Relaxed structures: P63/mmc BN(0001) on Pnma Sb2S3(100)

15 cells of BN(0001) on 2 of Sb2S3(100), with [11-20] along [010]; the film is strained by +3.5% and +2.3% in the plane and +0.4% along its normal. The learned potential PET-MAD placed the film on the substrate, for up to three pairs of terminations. DFT then relaxed up to 6 Å on each side of the interface, with the rest of the substrate held and the rest of the film rigid, and the same atoms of each slab alone.

The strained slab of P63/mmc BN(0001) alone (90 B and 90 N atoms), relaxed in r2SCAN+rVV10:
180
Lattice="-7.6777 0 0 -3.8389 -11.2201 0 0 0 30.24" pbc="T T F"
N -9.274 -11.182 6.711
N -6.715 -11.181 6.711
N -4.155 -11.182 6.711
B -10.553 -10.432 6.713
B -7.994 -10.432 6.713
B -5.435 -10.432 6.713
N -10.554 -8.938 6.711
N -7.994 -8.937 6.711
N -5.435 -8.938 6.711
B -9.274 -8.188 6.713
B -6.714 -8.188 6.713
B -4.155 -8.187 6.713
N -9.273 -6.694 6.711
N -6.714 -6.694 6.711
N -4.156 -6.693 6.711
B -7.994 -5.944 6.713
B -5.435 -5.943 6.713
B -2.875 -5.944 6.713
N -2.876 -4.45 6.711
N -7.994 -4.45 6.711
N -5.435 -4.449 6.711
B -6.714 -3.7 6.713
B -4.154 -3.7 6.713
B -1.596 -3.7 6.713
N -6.715 -2.206 6.711
N -4.155 -2.205 6.711
N -1.596 -2.206 6.711
B -7.994 -1.456 6.713
B -5.434 -1.456 6.713
B -2.875 -1.456 6.713
B -9.286 -11.176 10.094
B -6.727 -11.175 10.094
B -4.168 -11.176 10.094
N -10.566 -10.425 10.094
N -8.007 -10.425 10.094
N -5.447 -10.425 10.094
B -10.566 -8.931 10.094
B -8.006 -8.931 10.094
B -5.447 -8.931 10.094
N -9.286 -8.182 10.094
N -6.727 -8.18 10.094
N -4.168 -8.181 10.094
B -9.286 -6.688 10.094
B -6.727 -6.687 10.094
B -4.168 -6.687 10.094
N -8.007 -5.937 10.094
N -5.448 -5.937 10.094
N -2.888 -5.937 10.094
B -8.007 -4.443 10.094
B -5.447 -4.443 10.094
B -2.888 -4.444 10.094
N -6.728 -3.693 10.094
N -4.168 -3.693 10.094
N -1.609 -3.692 10.094
B -6.727 -2.2 10.094
B -4.168 -2.2 10.094
B -1.609 -2.199 10.094
N -8.007 -1.449 10.094
N -5.448 -1.449 10.094
N -2.889 -1.448 10.094
N -9.287 -11.179 13.495
N -6.728 -11.179 13.495
N -4.169 -11.179 13.495
B -10.567 -10.428 13.495
B -8.008 -10.428 13.495
B -5.449 -10.428 13.495
N -10.567 -8.935 13.495
N -8.008 -8.935 13.495
N -5.449 -8.935 13.495
B -9.287 -8.184 13.495
B -6.728 -8.184 13.495
B -4.169 -8.184 13.495
N -9.287 -6.691 13.495
N -6.728 -6.691 13.495
N -4.169 -6.691 13.495
B -8.008 -5.94 13.495
B -5.449 -5.94 13.495
B -2.889 -5.94 13.495
N -8.008 -4.447 13.495
N -5.449 -4.447 13.495
N -2.889 -4.447 13.495
B -6.728 -3.696 13.495
B -4.169 -3.696 13.495
B -1.61 -3.696 13.495
N -6.728 -2.203 13.495
N -4.169 -2.203 13.495
N -1.61 -2.203 13.495
B -8.008 -1.452 13.495
B -5.449 -1.452 13.495
B -2.889 -1.452 13.495
B -9.29 -11.177 16.743
B -6.731 -11.177 16.743
B -4.171 -11.177 16.743
N -10.57 -10.427 16.744
N -8.011 -10.427 16.744
N -5.451 -10.427 16.744
B -10.569 -8.933 16.743
B -8.01 -8.933 16.743
B -5.451 -8.933 16.743
N -9.29 -8.183 16.744
N -6.731 -8.183 16.744
N -4.172 -8.183 16.744
B -9.29 -6.689 16.743
B -6.731 -6.689 16.743
B -4.171 -6.689 16.743
N -8.011 -5.939 16.744
N -5.451 -5.939 16.744
N -2.892 -5.939 16.744
B -8.01 -4.445 16.743
B -5.451 -4.445 16.743
B -2.892 -4.445 16.743
N -6.731 -3.695 16.744
N -4.172 -3.695 16.744
N -1.613 -3.695 16.744
B -6.731 -2.201 16.743
B -4.171 -2.201 16.743
B -1.612 -2.201 16.743
N -8.011 -1.451 16.744
N -5.451 -1.451 16.744
N -2.892 -1.451 16.744
N -9.284 -11.187 20.144
N -6.725 -11.187 20.144
N -4.166 -11.187 20.144
B -10.563 -10.437 20.145
B -8.004 -10.437 20.145
B -5.445 -10.437 20.145
N -10.564 -8.943 20.144
N -8.005 -8.943 20.144
N -5.445 -8.943 20.144
B -9.284 -8.193 20.145
B -6.724 -8.193 20.145
B -4.165 -8.193 20.145
N -9.284 -6.699 20.144
N -6.725 -6.699 20.144
N -4.166 -6.699 20.144
B -8.004 -5.949 20.145
B -5.445 -5.949 20.145
B -2.886 -5.949 20.145
N -8.005 -4.455 20.144
N -5.445 -4.455 20.144
N -2.886 -4.455 20.144
B -6.725 -3.705 20.145
B -4.165 -3.705 20.145
B -1.606 -3.705 20.145
N -6.725 -2.211 20.144
N -4.166 -2.211 20.144
N -1.606 -2.211 20.144
B -8.004 -1.461 20.145
B -5.445 -1.461 20.145
B -2.886 -1.461 20.145
B -9.278 -11.176 23.527
B -6.718 -11.176 23.527
B -4.159 -11.176 23.527
N -10.558 -10.425 23.529
N -7.999 -10.425 23.529
N -5.439 -10.425 23.529
B -10.557 -8.932 23.527
B -7.998 -8.932 23.527
B -5.439 -8.932 23.527
N -9.278 -8.181 23.529
N -6.719 -8.181 23.529
N -4.16 -8.181 23.529
B -9.278 -6.688 23.527
B -6.718 -6.688 23.527
B -4.159 -6.688 23.527
N -7.999 -5.937 23.529
N -5.439 -5.937 23.529
N -2.88 -5.937 23.529
B -7.998 -4.444 23.527
B -5.439 -4.444 23.527
B -2.88 -4.444 23.527
N -6.719 -3.693 23.529
N -4.16 -3.693 23.529
N -1.601 -3.693 23.529
B -6.718 -2.2 23.527
B -4.159 -2.2 23.527
B -1.6 -2.2 23.527
N -7.999 -1.449 23.529
N -5.439 -1.449 23.529
N -2.88 -1.449 23.529
